Relaxed structures from a DFT study of Zn(C2H5)2 adsorbed on Ni(111)

They can include metastable forms and reference structures, such as a clean host or a free molecule. Learned potentials proposed many of the starting structures, and made any amorphous part.

A slab (C4H10Ni64Zn, net moment 39.2 μB), relaxed in rev-vdW-DF2 with the first 32 atoms held:
79
Lattice="9.8909 0 0 -4.9455 8.5658 0 0 0 22.5" pbc="T T F"
Ni 0 0 6
Ni 2.473 0 6
Ni 4.946 0 6
Ni 7.418 0 6
Ni -1.236 2.141 6
Ni 1.236 2.141 6
Ni 3.709 2.141 6
Ni 6.182 2.141 6
Ni -2.473 4.283 6
Ni 0 4.283 6
Ni 2.473 4.283 6
Ni 4.946 4.283 6
Ni -3.709 6.424 6
Ni -1.236 6.424 6
Ni 1.236 6.424 6
Ni 3.709 6.424 6
Ni 0 1.428 8.019
Ni 2.473 1.428 8.019
Ni 4.946 1.428 8.019
Ni 7.418 1.428 8.019
Ni -1.236 3.569 8.019
Ni 1.236 3.569 8.019
Ni 3.709 3.569 8.019
Ni 6.182 3.569 8.019
Ni -2.473 5.71 8.019
Ni 0 5.71 8.019
Ni 2.473 5.71 8.019
Ni 4.946 5.71 8.019
Ni -3.709 7.852 8.019
Ni -1.236 7.852 8.019
Ni 1.236 7.852 8.019
Ni 3.709 7.852 8.019
Ni 1.229 0.696 10.041
Ni 3.712 0.712 10.026
Ni 6.189 0.711 10.027
Ni 8.671 0.697 10.042
Ni 0.005 2.859 10.031
Ni 2.49 2.859 10.002
Ni 4.95 2.859 10.027
Ni 7.41 2.86 10.001
Ni 3.713 5.005 10.028
Ni 6.185 5.004 10.025
Ni -2.465 7.129 10.027
Ni 0.005 7.13 10.029
Ni 2.474 7.13 10.029
Ni -1.216 4.977 10.069
Ni 1.225 4.977 10.068
Ni 4.95 7.158 10.069
Ni 1.306 2.142 11.944
Ni 8.593 2.143 11.944
Ni 3.729 2.139 12.023
Ni 6.17 2.139 12.023
Ni 2.505 4.279 12.021
Ni 4.949 4.289 12.028
Ni 7.393 4.281 12.018
Ni -3.697 6.424 12.023
Ni -1.229 6.42 12.024
Ni 1.236 6.417 12.026
Ni 3.707 6.427 12.026
Ni -2.444 8.554 12.017
Ni 0.005 8.559 12.028
Ni 2.455 8.555 12.02
Ni 0.005 0.058 12.233
Ni 0.003 4.221 12.242
Zn 0.007 2.125 14.009
H 0.165 4.953 13.992
H 4.804 7.868 13.981
C 0.088 0.193 14.634
C -0.071 4.058 14.636
H -2.242 4.329 14.683
H -2.685 8.495 14.682
H 9.099 0.208 15.302
H 0.808 4.033 15.305
C -1.385 4.319 15.377
C -3.544 8.496 15.374
H -1.369 5.298 15.888
H -3.556 7.513 15.878
H 1.603 0.695 16.14
H -1.591 3.549 16.136

A slab (C4H10Ni64Zn, net moment 38.7 μB), relaxed in rev-vdW-DF2 with the first 32 atoms held:
79
Lattice="9.8909 0 0 -4.9455 8.5658 0 0 0 22.5" pbc="T T F"
Ni 0 0 6
Ni 2.473 0 6
Ni 4.946 0 6
Ni 7.418 0 6
Ni -1.236 2.141 6
Ni 1.236 2.141 6
Ni 3.709 2.141 6
Ni 6.182 2.141 6
Ni -2.473 4.283 6
Ni 0 4.283 6
Ni 2.473 4.283 6
Ni 4.946 4.283 6
Ni -3.709 6.424 6
Ni -1.236 6.424 6
Ni 1.236 6.424 6
Ni 3.709 6.424 6
Ni 0 1.428 8.019
Ni 2.473 1.428 8.019
Ni 4.946 1.428 8.019
Ni 7.418 1.428 8.019
Ni -1.236 3.569 8.019
Ni 1.236 3.569 8.019
Ni 3.709 3.569 8.019
Ni 6.182 3.569 8.019
Ni -2.473 5.71 8.019
Ni 0 5.71 8.019
Ni 2.473 5.71 8.019
Ni 4.946 5.71 8.019
Ni -3.709 7.852 8.019
Ni -1.236 7.852 8.019
Ni 1.236 7.852 8.019
Ni 3.709 7.852 8.019
Ni 1.242 0.709 10.031
Ni 0.005 2.849 10.028
Ni 2.479 2.847 10.025
Ni 4.95 2.854 10.025
Ni 7.424 2.854 10.034
Ni -1.228 4.996 10.028
Ni 1.241 4.996 10.022
Ni 3.713 4.996 10.027
Ni 6.19 4.994 10.026
Ni -2.464 7.139 10.019
Ni 0.005 7.148 10.035
Ni 2.48 7.144 10.039
Ni 4.95 7.14 10.025
Ni 3.732 0.702 10.051
Ni 6.186 0.706 10.053
Ni 8.649 0.702 10.063
Ni 2.49 0.006 12.028
Ni 1.245 2.138 12.03
Ni 3.705 2.147 12.016
Ni -1.214 2.156 12.025
Ni 6.185 2.178 12.019
Ni -2.462 4.292 12.037
Ni 0.007 4.277 12.027
Ni 2.482 4.275 12.025
Ni 4.95 4.291 12.023
Ni -1.23 6.421 12.022
Ni 1.239 6.381 11.995
Ni 3.728 6.414 12.019
Ni 6.183 6.42 12.018
Ni -4.931 8.561 12.039
Ni 7.418 0.01 12.121
Ni 4.989 0.004 12.162
C 6.122 0.011 13.847
H 2.311 8.427 13.911
Zn -2.501 7.134 14.038
H 0.795 7.631 14.274
H 6.179 2.149 14.382
C 5.772 1.192 14.758
H 4.683 1.313 14.858
H 6.195 1.035 15.768
H 5.965 5.248 16.042
C -2.648 7.028 16.004
H 5.067 6.773 16.055
C 5.978 6.28 16.425
H -1.737 6.528 16.369
H -2.638 8.062 16.383
H 5.894 6.221 17.525
